Relaxed structures: R-3c Ba3W2O9(11-20) on P42/ncm AuBr(001)

2 cells of Ba3W2O9(11-20) on 9 of AuBr(001), with [2-201] along [100]; the film is strained by +2.6% and −4.9% in the plane and +0.7% along its normal. The learned potential PET-MAD placed the film on the substrate, for up to three pairs of terminations. DFT then relaxed up to 6 Å on each side of the interface, with the rest of the substrate held and the rest of the film rigid, and the same atoms of each slab alone.

The interface (54 Au, 48 Ba, 54 Br, 144 O and 32 W atoms), relaxed in r2SCAN+rVV10:
332
Lattice="-12.5509 0 0 -4.1836 -12.5509 0 0 0 51.2" pbc="T T F"
Br -12.549 -10.462 6.708
Br -8.365 -10.462 6.708
Br -4.181 -10.462 6.708
Br -12.549 -6.278 6.708
Br -8.365 -6.278 6.708
Br -4.181 -6.278 6.708
Br -12.549 -2.094 6.708
Br -8.365 -2.094 6.708
Br -4.181 -2.094 6.708
Au -15.687 -11.51 8.701
Au -11.503 -11.51 8.701
Au -7.319 -11.51 8.701
Au -13.593 -9.42 8.703
Au -9.41 -9.42 8.703
Au -5.226 -9.42 8.703
Au -11.503 -7.326 8.701
Au -7.319 -7.326 8.701
Au -3.136 -7.326 8.701
Au -13.593 -5.236 8.703
Au -9.41 -5.236 8.703
Au -5.226 -5.236 8.703
Au -11.503 -3.142 8.701
Au -7.319 -3.142 8.701
Au -3.136 -3.142 8.701
Au -9.41 -1.053 8.703
Au -5.226 -1.053 8.703
Au -1.042 -1.053 8.703
Br -14.64 -8.375 10.688
Br -10.456 -8.375 10.688
Br -6.273 -8.375 10.688
Br -10.456 -4.191 10.688
Br -6.273 -4.191 10.688
Br -2.089 -4.191 10.688
Br -10.456 -0.007 10.688
Br -6.273 -0.007 10.688
Br -2.089 -0.007 10.688
Br -12.551 -10.459 12.99
Br -8.367 -10.459 12.99
Br -4.184 -10.459 12.99
Br -12.551 -6.275 12.99
Br -8.367 -6.275 12.99
Br -4.184 -6.275 12.99
Br -12.551 -2.092 12.99
Br -8.367 -2.092 12.99
Br -4.184 -2.092 12.99
Au -13.597 -11.505 14.976
Au -9.413 -11.505 14.976
Au -5.23 -11.505 14.976
Au -11.505 -9.413 14.976
Au -7.321 -9.413 14.976
Au -3.138 -9.413 14.976
Au -13.597 -7.321 14.976
Au -9.413 -7.321 14.976
Au -5.23 -7.321 14.976
Au -11.505 -5.23 14.976
Au -7.321 -5.23 14.976
Au -3.138 -5.23 14.976
Au -9.413 -3.138 14.976
Au -5.23 -3.138 14.976
Au -1.046 -3.138 14.976
Au -11.505 -1.046 14.976
Au -7.321 -1.046 14.976
Au -3.138 -1.046 14.976
Br -14.643 -8.367 16.962
Br -10.459 -8.367 16.962
Br -6.276 -8.367 16.962
Br -10.459 -4.184 16.962
Br -6.276 -4.184 16.962
Br -2.092 -4.184 16.962
Br -10.459 0 16.962
Br -6.275 0 16.962
Br -2.092 0 16.962
Br -8.268 -6.395 19.134
Br -4.258 -10.363 19.23
Br -8.315 -2.081 19.201
Br -12.579 -6.314 19.347
Br -12.674 -2.046 19.259
Br -8.324 -10.541 19.369
Br -12.565 -10.422 19.353
Br -4.165 -6.251 19.405
Br -4.174 -2.091 19.439
Au -9.33 -5.279 21.04
Au -11.539 -3.166 21.128
Au -9.437 -1.049 21.139
Au -15.775 -11.491 21.154
Au -7.285 -7.339 21.216
Au -7.3 -3.125 21.206
Au -11.511 -11.498 21.327
Au -9.389 -9.432 21.303
Au -5.25 -9.38 21.289
Au -11.464 -7.351 21.306
Au -13.61 -5.264 21.346
Au -1.116 -1.036 21.306
Au -7.304 -11.531 21.417
Au -13.639 -9.435 21.364
Au -3.126 -7.335 21.379
Au -5.249 -5.179 21.362
Au -3.11 -3.164 21.412
Au -5.272 -1.002 21.383
Br -10.308 -4.184 23.012
Br -10.69 -0.182 23.089
Br -10.314 -8.275 23.291
Br -6.253 -8.269 23.296
Br -6.345 -4.083 23.307
Br -14.734 -8.49 23.374
Br -2.021 -4.219 23.377
Br -6.395 -0.004 23.367
Br -2.056 -0.025 23.416
O -4.04 -11.263 25.977
O -9.558 -9.136 25.996
O -8.276 -4.967 25.976
O -1.22 -2.831 26
O -2.646 -7.055 26.107
Ba -5.407 -6.032 26.132
Ba -4.056 -1.832 26.107
O -6.826 -0.771 26.12
Ba -13.751 -12.26 26.197
Ba -6.838 -10.208 26.162
Ba -12.417 -8.079 26.156
Ba -11.036 -3.875 26.229
O -14.492 -9.613 26.745
O -3.332 -4.487 26.727
O -6.143 -3.347 26.727
O -8.869 -11.801 26.758
O -11.672 -10.756 26.757
O -4.767 -8.606 26.75
O -13.071 -5.502 26.751
O -8.954 -2.304 26.779
O -7.66 -7.476 26.912
O -10.175 -6.631 26.92
O -11.845 -1.208 26.937
O -1.806 -0.338 26.904
W -10.524 -11.94 27.508
W -3.111 -8.442 27.49
W -2.18 -5.661 27.489
W -7.285 -2.17 27.497
W -4.284 -11.964 27.584
W -9.35 -8.413 27.608
W -8.479 -5.689 27.581
W -1.011 -2.123 27.616
O -13.976 -7.479 28.278
O -3.863 -6.619 28.27
O -5.6 -1.223 28.273
O -8.021 -0.336 28.3
O -15.227 -11.728 28.434
O -5.393 -10.776 28.422
O -8.242 -9.602 28.441
O -10.971 -8.655 28.427
O -6.859 -5.453 28.402
O -9.585 -4.51 28.443
O -2.638 -2.363 28.413
O -12.462 -3.317 28.461
O -8.911 -7.058 29.117
O -0.573 -0.769 29.121
O -10.291 -11.299 29.187
O -3.329 -9.08 29.174
O -1.966 -5.013 29.169
O -7.507 -2.815 29.177
Ba -7.499 -12.334 29.309
Ba -13.1 -10.184 29.334
Ba -6.147 -8.042 29.304
Ba -11.686 -6.066 29.312
Ba -4.738 -3.916 29.323
Ba -10.329 -1.765 29.317
Ba -2.64 -7.055 30.948
Ba -6.823 -0.779 30.948
O -13.773 -12.246 31.005
Ba -4.059 -11.2 30.987
Ba -9.592 -9.18 30.986
O -12.431 -8.136 31.004
O -5.406 -5.971 31.005
Ba -8.243 -4.924 30.987
Ba -1.225 -2.904 30.986
O -4.064 -1.861 31.004
O -6.826 -10.192 31.19
O -11.009 -3.916 31.19
O -4.774 -8.623 31.845
O -7.493 -7.66 31.836
O -10.343 -6.448 31.83
O -8.957 -2.348 31.845
O -11.677 -1.385 31.836
O -1.975 -0.173 31.83
O -8.877 -11.754 31.85
O -11.885 -10.612 31.923
O -14.315 -9.774 31.925
O -13.061 -5.479 31.85
O -3.518 -4.336 31.923
O -5.947 -3.498 31.925
W -13.546 -11.562 32.667
W -7.27 -11.561 32.67
W -12.654 -8.823 32.666
W -6.379 -8.823 32.668
W -11.453 -5.286 32.67
W -5.178 -5.287 32.667
W -10.563 -2.548 32.668
W -4.287 -2.548 32.666
O -5.609 -10.609 33.41
O -8.039 -9.775 33.414
O -9.793 -4.334 33.41
O -12.223 -3.499 33.414
O -15.153 -11.75 33.488
O -11.045 -8.622 33.484
O -13.765 -7.661 33.504
O -4.068 -6.452 33.503
O -6.786 -5.474 33.488
O -2.678 -2.347 33.484
O -5.397 -1.385 33.504
O -8.252 -0.177 33.503
O -13.094 -10.194 34.145
O -4.727 -3.919 34.145
O -7.49 -12.251 34.332
Ba -10.335 -11.202 34.349
Ba -3.316 -9.178 34.349
O -6.153 -8.135 34.329
O -11.674 -5.975 34.332
Ba -1.968 -4.927 34.349
Ba -7.499 -2.902 34.349
O -10.337 -1.859 34.329
Ba -8.915 -7.056 34.385
Ba -0.548 -0.78 34.385
Ba -6.824 -10.193 36.033
Ba -11.007 -3.917 36.033
Ba -13.776 -12.317 36.072
O -4.064 -11.274 36.09
O -9.589 -9.109 36.09
Ba -12.426 -8.062 36.073
Ba -5.409 -6.042 36.072
O -8.247 -4.999 36.09
O -1.222 -2.833 36.09
Ba -4.059 -1.787 36.073
O -2.642 -7.054 36.276
O -6.826 -0.779 36.276
O -8.957 -11.761 36.931
O -11.677 -10.798 36.921
O -14.526 -9.586 36.916
O -4.694 -8.617 36.936
O -13.141 -5.485 36.931
O -3.31 -4.522 36.921
O -6.159 -3.311 36.916
O -8.877 -2.341 36.936
O -7.702 -7.474 37.008
O -10.131 -6.636 37.011
O -11.885 -1.199 37.008
O -1.764 -0.36 37.011
W -10.563 -11.961 37.753
W -4.287 -11.961 37.752
W -9.362 -8.425 37.753
W -3.086 -8.424 37.756
W -8.47 -5.686 37.752
W -2.196 -5.686 37.753
W -7.27 -2.148 37.756
W -0.995 -2.149 37.753
O -13.977 -7.471 38.496
O -3.856 -6.637 38.5
O -5.609 -1.196 38.496
O -8.039 -0.362 38.5
O -15.229 -11.76 38.569
O -5.397 -10.799 38.59
O -8.252 -9.59 38.589
O -10.97 -8.612 38.574
O -6.862 -5.485 38.569
O -9.581 -4.523 38.59
O -12.436 -3.315 38.589
O -2.603 -2.337 38.574
O -8.91 -7.056 39.231
O -0.543 -0.781 39.231
Ba -7.499 -12.315 39.435
O -10.337 -11.272 39.415
O -3.307 -9.113 39.417
Ba -6.152 -8.065 39.434
Ba -11.683 -6.04 39.435
O -1.97 -4.997 39.415
O -7.49 -2.837 39.417
Ba -10.335 -1.789 39.434
Ba -13.099 -10.193 39.471
Ba -4.732 -3.918 39.471
Ba -4.063 -11.175 41.124
Ba -9.588 -9.203 41.124
Ba -2.64 -7.053 41.097
Ba -8.246 -4.9 41.124
Ba -1.22 -2.927 41.124
Ba -6.824 -0.778 41.097
O -13.799 -12.22 41.256
O -6.827 -10.194 41.3
O -12.409 -8.166 41.254
O -5.432 -5.945 41.256
O -11.01 -3.919 41.3
O -4.042 -1.891 41.254
O -8.882 -11.802 42.001
O -4.77 -8.586 41.995
O -7.499 -7.642 41.992
O -10.334 -6.47 41.988
O -13.065 -5.526 42.001
O -8.953 -2.311 41.995
O -11.683 -1.366 41.992
O -1.967 -0.195 41.988
O -11.883 -10.631 42.149
O -3.515 -4.355 42.149
O -14.319 -9.762 42.155
O -5.951 -3.487 42.155
W -7.262 -11.558 42.828
W -6.389 -8.834 42.826
W -11.446 -5.283 42.828
W -10.573 -2.559 42.826
W -13.573 -11.579 42.941
W -12.629 -8.814 42.938
W -5.206 -5.304 42.941
W -4.262 -2.538 42.938
O -5.564 -10.619 43.492
O -8.085 -9.772 43.493
O -9.748 -4.344 43.492
O -12.269 -3.496 43.493
O -15.239 -11.729 43.671
O -10.959 -8.655 43.662
O -13.789 -7.632 43.678
O -4.038 -6.484 43.677
O -6.872 -5.454 43.671
O -2.592 -2.38 43.662
O -5.422 -1.356 43.678
O -8.222 -0.209 43.677
Ba -10.322 -11.24 44.263
O -13.097 -10.197 44.319
Ba -3.328 -9.141 44.263
Ba -8.914 -7.057 44.262
Ba -1.955 -4.965 44.263
O -4.729 -3.922 44.319
Ba -7.512 -2.866 44.263
Ba -0.546 -0.782 44.262
O -7.478 -12.264 44.437
O -6.17 -8.121 44.433
O -11.662 -5.989 44.437
O -10.353 -1.846 44.433

The strained slab of R-3c Ba3W2O9(11-20) alone (48 Ba, 144 O and 32 W atoms), relaxed in r2SCAN+rVV10:
224
Lattice="-12.5509 0 0 -4.1836 -12.5509 0 0 0 32" pbc="T T F"
O -4.075 -11.264 6.779
O -9.577 -9.127 6.778
O -8.258 -4.989 6.779
O -1.21 -2.851 6.778
O -2.641 -7.058 6.901
O -6.825 -0.782 6.901
Ba -13.787 -12.285 6.954
Ba -6.825 -10.195 6.97
Ba -12.418 -8.102 6.955
Ba -5.419 -6.009 6.954
Ba -11.009 -3.919 6.97
Ba -4.05 -1.827 6.955
O -8.876 -11.793 7.543
O -11.699 -10.766 7.529
O -14.504 -9.624 7.529
O -4.777 -8.597 7.541
O -13.059 -5.518 7.543
O -3.331 -4.49 7.529
O -6.137 -3.348 7.529
O -8.96 -2.321 7.541
O -7.659 -7.486 7.711
O -10.177 -6.627 7.711
O -11.842 -1.211 7.711
O -1.81 -0.352 7.711
W -10.54 -11.944 8.276
W -3.113 -8.445 8.275
W -2.172 -5.669 8.276
W -7.296 -2.17 8.275
W -4.297 -11.971 8.389
W -9.355 -8.418 8.387
W -8.481 -5.696 8.389
W -0.988 -2.143 8.387
O -13.975 -7.495 9.066
O -3.862 -6.619 9.065
O -5.607 -1.219 9.066
O -8.046 -0.344 9.065
O -15.226 -11.733 9.209
O -5.405 -10.78 9.226
O -8.248 -9.609 9.225
O -10.977 -8.656 9.209
O -6.859 -5.457 9.209
O -9.589 -4.504 9.226
O -12.431 -3.334 9.225
O -2.61 -2.381 9.209
O -8.918 -7.057 9.911
O -0.55 -0.781 9.911
O -10.318 -11.304 9.959
O -3.335 -9.085 9.958
O -1.951 -5.028 9.959
O -7.519 -2.81 9.958
Ba -7.504 -12.341 10.1
Ba -13.101 -10.194 10.118
Ba -6.149 -8.044 10.099
Ba -11.688 -6.065 10.1
Ba -4.734 -3.918 10.118
Ba -10.332 -1.769 10.099
Ba -2.641 -7.057 11.738
Ba -6.825 -0.781 11.738
O -13.774 -12.248 11.794
Ba -4.06 -11.202 11.777
Ba -9.594 -9.181 11.776
O -12.432 -8.138 11.794
O -5.407 -5.973 11.794
Ba -8.244 -4.926 11.777
Ba -1.226 -2.906 11.776
O -4.065 -1.863 11.794
O -6.827 -10.194 11.98
O -11.01 -3.918 11.98
O -8.879 -11.756 12.64
O -4.775 -8.625 12.635
O -7.494 -7.662 12.625
O -10.344 -6.45 12.62
O -13.062 -5.481 12.64
O -8.959 -2.349 12.635
O -11.678 -1.386 12.625
O -1.977 -0.175 12.62
O -11.886 -10.614 12.712
O -14.316 -9.775 12.715
O -3.519 -4.338 12.712
O -5.949 -3.5 12.715
W -13.547 -11.564 13.457
W -7.271 -11.563 13.46
W -12.655 -8.825 13.456
W -6.38 -8.825 13.457
W -11.454 -5.288 13.46
W -5.179 -5.289 13.457
W -10.564 -2.55 13.457
W -4.288 -2.55 13.456
O -5.61 -10.611 14.2
O -8.04 -9.777 14.204
O -9.794 -4.335 14.2
O -12.224 -3.501 14.204
O -15.155 -11.752 14.278
O -11.046 -8.624 14.273
O -13.766 -7.663 14.294
O -4.069 -6.454 14.293
O -6.787 -5.476 14.278
O -2.679 -2.349 14.273
O -5.398 -1.387 14.294
O -8.253 -0.179 14.293
O -13.095 -10.196 14.935
O -4.728 -3.921 14.935
O -7.491 -12.252 15.121
Ba -10.337 -11.204 15.138
Ba -3.317 -9.179 15.139
O -6.154 -8.136 15.119
O -11.675 -5.977 15.121
Ba -1.969 -4.929 15.138
Ba -7.5 -2.904 15.139
O -10.338 -1.861 15.119
Ba -8.916 -7.058 15.175
Ba -0.549 -0.782 15.175
Ba -6.825 -10.194 16.823
Ba -11.008 -3.919 16.823
Ba -13.777 -12.319 16.861
O -4.065 -11.276 16.88
O -9.59 -9.111 16.88
Ba -12.427 -8.064 16.863
Ba -5.41 -6.044 16.861
O -8.248 -5 16.88
O -1.223 -2.835 16.88
Ba -4.06 -1.788 16.863
O -2.643 -7.056 17.066
O -6.827 -0.78 17.066
O -8.959 -11.762 17.721
O -11.678 -10.8 17.711
O -14.527 -9.588 17.706
O -4.695 -8.618 17.726
O -13.142 -5.487 17.721
O -3.311 -4.524 17.711
O -6.16 -3.312 17.706
O -8.879 -2.343 17.726
O -7.703 -7.476 17.798
O -10.132 -6.638 17.801
O -11.886 -1.2 17.798
O -1.765 -0.362 17.801
W -10.564 -11.963 18.543
W -4.288 -11.963 18.542
W -9.363 -8.426 18.542
W -3.087 -8.425 18.545
W -8.471 -5.687 18.542
W -2.197 -5.687 18.543
W -0.996 -2.151 18.542
W -7.271 -2.15 18.545
O -13.978 -7.473 19.286
O -3.857 -6.639 19.29
O -5.61 -1.198 19.286
O -8.04 -0.363 19.29
O -15.23 -11.762 19.359
O -5.398 -10.8 19.379
O -8.253 -9.592 19.378
O -10.971 -8.614 19.363
O -6.863 -5.486 19.359
O -9.582 -4.525 19.379
O -12.437 -3.316 19.378
O -2.604 -2.338 19.363
O -8.911 -7.058 20.02
O -0.544 -0.783 20.02
Ba -7.5 -12.317 20.224
O -10.338 -11.274 20.204
O -3.308 -9.115 20.207
Ba -6.153 -8.066 20.224
Ba -11.684 -6.042 20.224
O -1.971 -4.999 20.204
O -7.491 -2.839 20.207
Ba -10.337 -1.791 20.224
Ba -13.1 -10.195 20.261
Ba -4.733 -3.92 20.261
Ba -4.064 -11.177 21.914
Ba -9.589 -9.204 21.914
Ba -2.642 -7.055 21.887
Ba -8.247 -4.902 21.914
Ba -1.221 -2.929 21.914
Ba -6.825 -0.779 21.887
O -13.8 -12.222 22.046
O -12.41 -8.168 22.044
O -5.433 -5.947 22.046
O -4.043 -1.893 22.044
O -6.828 -10.196 22.09
O -11.011 -3.921 22.09
O -8.883 -11.803 22.79
O -4.771 -8.588 22.785
O -7.5 -7.644 22.782
O -10.335 -6.472 22.777
O -13.066 -5.528 22.79
O -8.954 -2.313 22.785
O -11.684 -1.368 22.782
O -1.968 -0.197 22.777
O -11.884 -10.633 22.939
O -14.32 -9.764 22.945
O -3.517 -4.357 22.939
O -5.952 -3.489 22.945
W -7.263 -11.56 23.617
W -6.39 -8.836 23.616
W -11.447 -5.284 23.617
W -10.574 -2.561 23.616
W -13.574 -11.581 23.731
W -12.63 -8.816 23.727
W -5.207 -5.305 23.731
W -4.263 -2.54 23.727
O -5.565 -10.621 24.281
O -8.087 -9.774 24.282
O -9.749 -4.345 24.281
O -12.27 -3.498 24.282
O -15.24 -11.731 24.461
O -10.96 -8.657 24.452
O -13.79 -7.634 24.468
O -4.039 -6.486 24.466
O -6.873 -5.455 24.461
O -2.593 -2.382 24.452
O -5.423 -1.358 24.468
O -8.223 -0.211 24.466
Ba -10.323 -11.242 25.053
O -13.098 -10.199 25.108
Ba -3.329 -9.143 25.053
Ba -8.915 -7.059 25.051
Ba -1.956 -4.966 25.053
O -4.73 -3.924 25.108
Ba -7.513 -2.867 25.053
Ba -0.547 -0.784 25.051
O -7.479 -12.266 25.227
O -6.171 -8.123 25.223
O -11.663 -5.991 25.227
O -10.354 -1.848 25.223
